Relaxed structures from a DFT study of the N vacancy at the threading edge (a-type) dislocation in AlN (P63mc)

They can include metastable forms and reference structures, such as a clean host or a free molecule. Learned potentials proposed many of the starting structures, and made any amorphous part.

The defect in the dipole's cell (Al340N339, charge +1), relaxed in r2SCAN:
679
Lattice="26.4386 0 -0.0002 1.6211 26.9622 -0.0001 0 0 9.9566" pbc="T T T"
Al 23.569 19.003 0.03
Al 18.069 19.376 -0.001
Al 24.148 21.807 0.043
Al 20.94 19.023 0.11
Al 19.958 22.039 0.102
N 8.992 9.063 1.817
N 22.224 16.199 1.832
N 18.896 0.202 1.901
N 22.164 0.151 1.901
N 25.463 0.245 1.898
N 2.353 0.416 1.896
N 15.573 0.386 1.897
N 5.676 0.591 1.897
N 12.258 0.576 1.898
N 8.968 0.668 1.899
N 20.555 2.825 1.894
N 23.787 2.827 1.895
N 0.619 2.925 1.895
N 17.307 2.913 1.896
N 3.937 3.094 1.896
N 14.004 3.091 1.897
N 7.299 3.303 1.899
N 10.65 3.305 1.899
N 18.999 5.526 1.892
N 22.178 5.481 1.89
N 25.364 5.516 1.891
N 2.15 5.636 1.895
N 15.793 5.651 1.896
N 5.445 5.852 1.903
N 12.508 5.872 1.904
N 8.986 6.25 1.93
N 20.66 8.193 1.882
N 23.723 8.181 1.882
N 17.619 8.299 1.883
N 26.778 8.266 1.881
N 3.341 8.451 1.878
N 14.635 8.486 1.879
N 6.22 8.739 1.854
N 11.767 8.765 1.853
N 22.2 10.882 1.875
N 25.188 10.927 1.874
N 19.222 10.97 1.876
N 1.696 11.108 1.875
N 16.288 11.167 1.878
N 4.6 11.361 1.869
N 13.385 11.396 1.87
N 7.494 11.617 1.854
N 10.489 11.628 1.854
N 20.733 13.619 1.87
N 23.688 13.578 1.866
N 26.606 13.763 1.872
N 17.832 13.853 1.88
N 3.071 14.014 1.875
N 14.917 14.063 1.876
N 5.997 14.231 1.868
N 8.992 14.312 1.866
N 11.987 14.252 1.869
N 25.099 16.389 1.864
N 19.371 16.53 1.882
N 1.543 16.672 1.878
N 16.45 16.74 1.881
N 4.484 16.874 1.875
N 13.5 16.906 1.877
N 7.48 16.982 1.874
N 10.5 16.992 1.874
N 23.583 18.993 1.896
N 26.369 19.313 1.871
N 18.076 19.397 1.88
N 2.882 19.507 1.879
N 5.913 19.629 1.88
N 15.09 19.555 1.883
N 8.981 19.679 1.88
N 12.05 19.654 1.881
N 20.066 21.962 1.906
N 27.381 22.039 1.897
N 16.896 22.134 1.896
N 4.177 22.209 1.891
N 7.373 22.31 1.889
N 10.549 22.333 1.889
N 13.718 22.273 1.891
N 22.13 24.422 1.912
N 25.491 24.512 1.901
N 2.4 24.711 1.898
N 18.751 24.658 1.9
N 15.45 24.836 1.898
N 5.698 24.877 1.895
N 8.955 24.969 1.894
N 12.193 24.956 1.895
N 21.009 19.182 1.95
N 24.035 21.782 1.959
Al 18.917 2.018 2.474
Al 22.169 1.968 2.474
Al 25.441 2.049 2.474
Al 2.311 2.21 2.475
Al 15.619 2.188 2.474
Al 5.648 2.394 2.475
Al 12.294 2.385 2.474
Al 8.973 2.483 2.474
Al 20.578 4.627 2.476
Al 23.777 4.628 2.475
Al 0.563 4.72 2.476
Al 17.37 4.715 2.476
Al 3.836 4.883 2.479
Al 14.109 4.885 2.478
Al 7.194 5.093 2.499
Al 10.752 5.101 2.496
Al 19.105 7.324 2.479
Al 22.188 7.276 2.478
Al 25.279 7.311 2.479
Al 1.91 7.427 2.481
Al 16.054 7.446 2.481
Al 4.912 7.618 2.482
Al 13.069 7.638 2.482
Al 7.743 7.926 2.487
Al 10.253 7.942 2.49
Al 20.687 9.981 2.479
Al 23.708 9.967 2.478
Al 17.695 10.094 2.479
Al 26.715 10.056 2.478
Al 3.233 10.246 2.476
Al 14.755 10.286 2.476
Al 6.133 10.514 2.471
Al 11.858 10.539 2.471
Al 8.994 10.761 2.469
Al 19.222 12.75 2.479
Al 22.202 12.654 2.477
Al 25.195 12.701 2.476
Al 1.694 12.898 2.475
Al 16.305 12.965 2.477
Al 4.601 13.147 2.473
Al 13.393 13.182 2.474
Al 7.513 13.367 2.474
Al 10.475 13.377 2.475
Al 23.708 15.326 2.477
Al 20.719 15.375 2.48
Al 26.622 15.54 2.476
Al 17.837 15.647 2.479
Al 3.078 15.804 2.476
Al 14.921 15.854 2.477
Al 6.011 16.004 2.476
Al 11.977 16.025 2.476
Al 8.992 16.08 2.475
Al 22.236 17.891 2.47
Al 25.08 18.146 2.474
Al 19.447 18.326 2.492
Al 1.475 18.462 2.479
Al 16.527 18.532 2.479
Al 4.435 18.657 2.476
Al 13.539 18.69 2.476
Al 7.461 18.761 2.475
Al 10.508 18.772 2.475
Al 22.597 20.506 2.477
Al 25.86 21.041 2.476
Al 18.448 21.166 2.461
Al 2.627 21.278 2.472
Al 15.26 21.338 2.471
Al 5.807 21.41 2.472
Al 12.113 21.439 2.473
Al 8.966 21.464 2.473
Al 23.844 23.62 2.472
Al 20.375 23.699 2.463
Al 27.227 23.824 2.474
Al 17.048 23.927 2.468
Al 4.093 23.994 2.473
Al 7.347 24.099 2.473
Al 10.568 24.125 2.473
Al 13.788 24.065 2.473
Al 22.142 26.269 2.472
Al 25.455 26.331 2.472
Al 2.349 26.505 2.474
Al 18.813 26.454 2.471
Al 15.496 26.637 2.472
Al 5.67 26.672 2.473
Al 8.956 26.77 2.473
Al 12.214 26.758 2.473
N 7.711 7.837 4.34
N 10.284 7.846 4.341
N 8.996 10.731 4.326
N 7.523 13.347 4.35
N 22.227 17.84 4.31
N 25.079 18.118 4.338
N 18.916 2.035 4.386
N 22.169 1.984 4.386
N 25.442 2.072 4.384
N 2.312 2.238 4.385
N 15.619 2.211 4.386
N 5.652 2.421 4.389
N 12.291 2.408 4.39
N 8.974 2.505 4.39
N 20.58 4.638 4.38
N 23.776 4.641 4.379
N 0.559 4.738 4.38
N 17.374 4.727 4.381
N 3.832 4.905 4.384
N 14.115 4.903 4.385
N 7.212 5.127 4.392
N 10.741 5.13 4.392
N 19.11 7.321 4.371
N 22.188 7.277 4.371
N 25.274 7.311 4.37
N 1.897 7.421 4.368
N 16.069 7.435 4.369
N 4.881 7.594 4.361
N 13.103 7.611 4.362
N 20.684 9.973 4.367
N 23.709 9.961 4.366
N 26.72 10.044 4.365
N 17.69 10.078 4.367
N 3.239 10.228 4.364
N 14.752 10.265 4.365
N 6.138 10.487 4.352
N 11.855 10.51 4.352
N 22.199 12.643 4.362
N 19.208 12.731 4.364
N 25.206 12.687 4.361
N 1.709 12.879 4.364
N 16.292 12.943 4.367
N 4.615 13.127 4.361
N 13.381 13.162 4.362
N 10.469 13.358 4.35
N 20.704 15.35 4.36
N 23.714 15.306 4.354
N 26.634 15.521 4.36
N 17.825 15.623 4.368
N 3.088 15.786 4.365
N 14.913 15.837 4.368
N 6.018 15.99 4.361
N 11.971 16.011 4.362
N 8.993 16.07 4.359
N 19.432 18.282 4.365
N 1.463 18.448 4.369
N 16.535 18.52 4.375
N 4.429 18.65 4.37
N 13.543 18.682 4.371
N 7.459 18.758 4.369
N 10.508 18.768 4.369
N 25.824 21.054 4.396
N 18.439 21.158 4.386
N 2.607 21.286 4.387
N 15.271 21.34 4.384
N 5.799 21.419 4.38
N 12.119 21.444 4.379
N 8.966 21.471 4.378
N 23.847 23.634 4.391
N 20.381 23.749 4.384
N 27.217 23.844 4.391
N 17.056 23.943 4.39
N 4.088 24.015 4.386
N 7.347 24.117 4.383
N 10.571 24.139 4.382
N 13.793 24.08 4.385
N 22.142 26.283 4.394
N 25.456 26.354 4.39
N 2.348 26.533 4.387
N 18.813 26.483 4.387
N 5.671 26.698 4.386
N 15.496 26.659 4.388
N 8.958 26.791 4.386
N 12.215 26.778 4.386
N 22.594 20.568 4.516
Al 5.434 5.862 4.939
Al 12.521 5.879 4.937
Al 8.987 6.307 4.859
Al 8.994 9.003 4.939
Al 23.564 18.898 4.932
Al 21.001 19.004 4.948
Al 24.099 21.831 4.925
Al 18.893 0.236 4.963
Al 22.168 0.183 4.963
Al 25.471 0.281 4.963
Al 2.358 0.45 4.963
Al 15.565 0.421 4.964
Al 5.679 0.618 4.961
Al 12.253 0.602 4.961
Al 8.967 0.69 4.96
Al 20.555 2.848 4.962
Al 17.305 2.938 4.961
Al 23.791 2.852 4.962
Al 0.623 2.954 4.961
Al 3.938 3.123 4.959
Al 14.002 3.118 4.958
Al 7.3 3.332 4.952
Al 10.649 3.332 4.952
Al 19.003 5.536 4.96
Al 22.179 5.492 4.961
Al 25.363 5.529 4.96
Al 2.143 5.65 4.955
Al 15.802 5.661 4.955
Al 20.66 8.189 4.965
Al 23.724 8.178 4.964
Al 17.621 8.289 4.965
Al 26.777 8.26 4.964
Al 3.337 8.436 4.963
Al 14.641 8.468 4.963
Al 6.225 8.704 4.953
Al 11.762 8.727 4.954
Al 19.212 10.95 4.968
Al 22.2 10.867 4.968
Al 25.196 10.912 4.967
Al 1.709 11.088 4.965
Al 16.276 11.142 4.965
Al 4.615 11.336 4.961
Al 13.372 11.37 4.962
Al 7.507 11.587 4.958
Al 10.478 11.598 4.959
Al 20.722 13.589 4.972
Al 23.696 13.552 4.971
Al 26.625 13.737 4.966
Al 17.813 13.82 4.967
Al 3.092 13.989 4.963
Al 14.898 14.037 4.965
Al 6.014 14.209 4.963
Al 11.973 14.23 4.963
Al 8.993 14.294 4.961
Al 22.222 16.159 4.988
Al 25.114 16.354 4.971
Al 19.351 16.473 4.974
Al 1.558 16.646 4.966
Al 16.435 16.714 4.97
Al 4.495 16.856 4.967
Al 13.488 16.888 4.968
Al 7.484 16.97 4.965
Al 10.496 16.98 4.965
Al 26.35 19.284 4.981
Al 18.078 19.372 4.99
Al 2.873 19.495 4.973
Al 15.09 19.543 4.973
Al 5.91 19.625 4.969
Al 12.049 19.649 4.968
Al 8.98 19.677 4.967
Al 19.92 22.091 5.043
Al 27.384 22.058 4.973
Al 4.176 22.224 4.969
Al 16.879 22.154 4.976
Al 7.373 22.322 4.966
Al 10.548 22.343 4.966
Al 13.715 22.283 4.969
Al 22.138 24.465 4.97
Al 25.503 24.557 4.97
Al 2.406 24.744 4.967
Al 18.733 24.708 4.972
Al 5.702 24.902 4.965
Al 15.443 24.862 4.966
Al 8.957 24.989 4.964
Al 12.191 24.975 4.964
N 6.22 8.739 6.832
N 11.767 8.765 6.832
N 8.992 9.062 6.796
N 4.6 11.361 6.848
N 13.386 11.396 6.848
N 7.494 11.617 6.833
N 10.489 11.628 6.833
N 23.685 13.588 6.846
N 5.997 14.231 6.847
N 8.992 14.312 6.844
N 11.987 14.252 6.847
N 22.222 16.24 6.848
N 25.097 16.403 6.847
N 23.576 19.01 6.785
N 20.996 19.186 6.791
Al 22.458 20.559 6.777
N 24.007 21.791 6.84
N 20.152 21.93 6.832
N 18.897 0.2 6.88
N 22.164 0.151 6.879
N 25.461 0.243 6.877
N 2.352 0.415 6.875
N 15.577 0.381 6.877
N 5.676 0.591 6.876
N 12.259 0.574 6.877
N 8.969 0.667 6.877
N 20.554 2.825 6.873
N 23.787 2.827 6.873
N 0.619 2.925 6.874
N 17.308 2.912 6.875
N 3.937 3.094 6.875
N 14.005 3.09 6.875
N 7.299 3.303 6.877
N 10.651 3.305 6.878
N 18.999 5.527 6.87
N 22.178 5.481 6.868
N 25.364 5.516 6.869
N 2.15 5.636 6.874
N 15.793 5.651 6.875
N 5.445 5.852 6.881
N 12.508 5.871 6.882
N 8.986 6.25 6.908
N 20.66 8.194 6.861
N 23.723 8.182 6.86
N 17.62 8.3 6.861
N 26.777 8.267 6.86
N 3.341 8.451 6.856
N 14.636 8.486 6.857
N 22.2 10.886 6.854
N 25.186 10.931 6.853
N 19.223 10.973 6.856
N 1.695 11.11 6.854
N 16.289 11.167 6.857
N 20.736 13.628 6.85
N 26.604 13.767 6.852
N 17.833 13.855 6.858
N 3.071 14.014 6.853
N 14.917 14.064 6.854
N 19.37 16.535 6.861
N 1.543 16.673 6.855
N 16.45 16.74 6.859
N 4.483 16.874 6.854
N 13.5 16.907 6.855
N 7.48 16.982 6.852
N 10.5 16.992 6.852
N 26.359 19.316 6.86
N 18.08 19.398 6.867
N 2.877 19.506 6.859
N 5.911 19.629 6.859
N 15.094 19.555 6.861
N 8.981 19.679 6.859
N 12.052 19.654 6.859
N 27.366 22.036 6.876
N 16.919 22.131 6.874
N 4.173 22.207 6.87
N 7.373 22.31 6.867
N 10.55 22.333 6.867
N 13.724 22.272 6.87
N 22.135 24.422 6.892
N 25.485 24.508 6.888
N 18.763 24.64 6.881
N 2.398 24.71 6.876
N 15.453 24.833 6.875
N 5.697 24.876 6.873
N 8.956 24.969 6.872
N 12.195 24.955 6.873
Al 6.133 10.515 7.449
Al 11.858 10.539 7.45
Al 8.994 10.761 7.447
Al 25.044 18.173 7.449
Al 19.47 18.339 7.445
Al 25.814 21.048 7.43
Al 18.482 21.162 7.434
Al 2.618 21.277 7.447
Al 15.27 21.337 7.45
Al 5.805 21.41 7.45
Al 23.837 23.589 7.446
Al 20.398 23.681 7.443
Al 17.052 23.924 7.449
Al 18.917 2.016 7.452
Al 22.169 1.967 7.452
Al 25.44 2.048 7.453
Al 2.311 2.21 7.453
Al 15.621 2.184 7.453
Al 5.648 2.394 7.453
Al 12.294 2.384 7.453
Al 8.974 2.483 7.453
Al 20.578 4.627 7.454
Al 23.777 4.628 7.454
Al 0.563 4.72 7.455
Al 17.37 4.714 7.454
Al 3.836 4.883 7.457
Al 14.109 4.884 7.456
Al 7.194 5.093 7.478
Al 10.753 5.101 7.474
Al 19.105 7.324 7.458
Al 22.188 7.277 7.457
Al 25.279 7.312 7.457
Al 1.91 7.428 7.459
Al 16.054 7.446 7.459
Al 4.911 7.618 7.461
Al 13.069 7.638 7.46
Al 7.743 7.926 7.466
Al 10.253 7.942 7.468
Al 20.687 9.983 7.457
Al 23.707 9.969 7.457
Al 17.696 10.095 7.458
Al 26.714 10.059 7.457
Al 3.232 10.247 7.454
Al 14.755 10.287 7.454
Al 22.202 12.659 7.457
Al 25.193 12.707 7.456
Al 19.224 12.755 7.458
Al 1.692 12.901 7.453
Al 16.306 12.966 7.454
Al 4.6 13.147 7.451
Al 13.393 13.183 7.452
Al 7.513 13.367 7.453
Al 10.475 13.377 7.453
Al 23.705 15.342 7.457
Al 20.719 15.389 7.46
Al 26.618 15.548 7.454
Al 17.838 15.65 7.456
Al 3.076 15.804 7.453
Al 14.921 15.855 7.455
Al 6.01 16.004 7.454
Al 11.977 16.025 7.454
Al 8.992 16.08 7.454
Al 22.234 17.972 7.454
Al 1.467 18.462 7.456
Al 16.53 18.531 7.458
Al 4.431 18.657 7.454
Al 13.541 18.691 7.454
Al 7.46 18.762 7.453
Al 10.508 18.772 7.453
Al 12.116 21.439 7.451
Al 8.967 21.464 7.451
Al 27.224 23.821 7.451
Al 4.092 23.993 7.451
Al 7.347 24.099 7.451
Al 10.569 24.124 7.451
Al 13.79 24.064 7.451
Al 22.144 26.266 7.452
Al 25.452 26.327 7.451
Al 18.819 26.444 7.451
Al 2.348 26.503 7.452
Al 15.498 26.635 7.451
Al 5.669 26.671 7.451
Al 8.956 26.769 7.451
Al 12.215 26.758 7.451
N 19.111 7.321 9.349
N 22.188 7.278 9.35
N 25.274 7.313 9.349
N 1.896 7.422 9.346
N 16.07 7.435 9.347
N 4.88 7.595 9.339
N 13.103 7.61 9.34
N 7.71 7.838 9.318
N 10.284 7.846 9.319
N 20.685 9.976 9.345
N 23.708 9.964 9.344
N 26.718 10.048 9.343
N 17.691 10.08 9.345
N 3.237 10.229 9.342
N 14.752 10.265 9.344
N 6.138 10.487 9.33
N 11.855 10.509 9.33
N 8.996 10.731 9.304
N 19.212 12.739 9.343
N 22.199 12.652 9.34
N 25.201 12.697 9.339
N 1.706 12.883 9.342
N 16.293 12.943 9.345
N 4.615 13.127 9.339
N 13.381 13.161 9.34
N 7.522 13.347 9.328
N 10.469 13.358 9.328
N 23.707 15.331 9.328
N 20.709 15.375 9.335
N 26.628 15.531 9.339
N 17.823 15.623 9.346
N 3.086 15.786 9.343
N 14.912 15.836 9.346
N 6.018 15.99 9.339
N 11.97 16.011 9.34
N 8.993 16.069 9.338
N 22.218 17.966 9.321
N 25.041 18.15 9.328
N 19.436 18.289 9.344
N 1.461 18.446 9.346
N 4.428 18.649 9.348
N 13.541 18.682 9.349
N 7.459 18.758 9.347
N 10.508 18.768 9.347
N 18.917 2.03 9.364
N 22.168 1.981 9.364
N 25.441 2.071 9.362
N 2.312 2.239 9.363
N 15.62 2.208 9.364
N 5.652 2.421 9.367
N 12.291 2.407 9.368
N 8.975 2.505 9.368
N 20.58 4.637 9.358
N 23.776 4.64 9.358
N 0.559 4.738 9.358
N 17.375 4.726 9.36
N 3.832 4.905 9.363
N 14.116 4.902 9.363
N 7.212 5.127 9.37
N 10.742 5.13 9.37
N 16.529 18.517 9.352
N 25.839 21.066 9.372
N 18.443 21.161 9.357
N 2.612 21.285 9.364
N 15.273 21.34 9.361
N 5.801 21.418 9.358
N 12.119 21.444 9.357
N 8.966 21.471 9.356
N 23.848 23.587 9.384
N 20.386 23.715 9.366
N 27.223 23.845 9.368
N 17.054 23.942 9.368
N 4.089 24.015 9.364
N 7.347 24.117 9.361
N 10.571 24.139 9.36
N 13.794 24.08 9.363
N 22.144 26.269 9.374
N 25.453 26.349 9.367
N 2.349 26.534 9.364
N 18.817 26.472 9.364
N 5.672 26.699 9.364
N 15.497 26.658 9.366
N 8.958 26.791 9.364
N 12.215 26.778 9.364
Al 8.987 6.307 9.837
Al 18.894 0.23 9.941
Al 22.167 0.179 9.942
Al 25.471 0.279 9.941
Al 15.567 0.416 9.941
Al 2.358 0.45 9.941
Al 5.679 0.618 9.939
Al 12.253 0.601 9.939
Al 8.968 0.69 9.938
Al 20.555 2.846 9.94
Al 17.306 2.936 9.939
Al 23.79 2.851 9.94
Al 0.622 2.954 9.939
Al 3.938 3.124 9.937
Al 14.003 3.117 9.936
Al 7.3 3.332 9.931
Al 10.649 3.332 9.93
Al 19.004 5.537 9.938
Al 22.179 5.492 9.939
Al 25.362 5.529 9.938
Al 2.142 5.65 9.934
Al 15.802 5.661 9.933
Al 5.434 5.862 9.917
Al 12.521 5.879 9.915
Al 20.661 8.191 9.943
Al 23.723 8.18 9.942
Al 17.622 8.29 9.943
Al 26.776 8.262 9.942
Al 3.336 8.437 9.941
Al 14.641 8.467 9.941
Al 6.225 8.704 9.932
Al 11.762 8.727 9.932
Al 8.994 9.003 9.917
Al 22.2 10.873 9.946
Al 25.194 10.917 9.945
Al 19.214 10.955 9.946
Al 1.708 11.09 9.943
Al 16.276 11.142 9.943
Al 4.615 11.336 9.939
Al 13.372 11.369 9.94
Al 7.507 11.587 9.937
Al 10.478 11.597 9.937
Al 20.726 13.604 9.949
Al 23.692 13.569 9.947
Al 26.622 13.743 9.944
Al 17.812 13.82 9.945
Al 3.091 13.989 9.942
Al 14.898 14.037 9.943
Al 6.014 14.209 9.941
Al 11.972 14.23 9.942
Al 8.992 14.294 9.939
Al 22.223 16.212 9.936
Al 25.107 16.374 9.945
Al 19.344 16.476 9.95
Al 1.558 16.646 9.946
Al 16.433 16.714 9.949
Al 4.495 16.855 9.945
Al 13.488 16.888 9.946
Al 7.484 16.97 9.943
Al 10.496 16.98 9.943
Al 26.353 19.287 9.947
Al 5.91 19.624 9.947
Al 12.048 19.649 9.946
Al 8.98 19.677 9.945
Al 27.399 22.062 9.949
Al 4.179 22.224 9.946
Al 7.374 22.322 9.944
Al 10.549 22.343 9.944
Al 13.716 22.283 9.946
Al 22.135 24.445 9.95
Al 25.509 24.552 9.943
Al 2.409 24.746 9.945
Al 18.737 24.691 9.949
Al 5.702 24.902 9.943
Al 15.443 24.862 9.945
Al 8.957 24.989 9.942
Al 12.191 24.975 9.942
Al 2.873 19.493 9.95
Al 15.087 19.543 9.951
Al 16.884 22.153 9.952
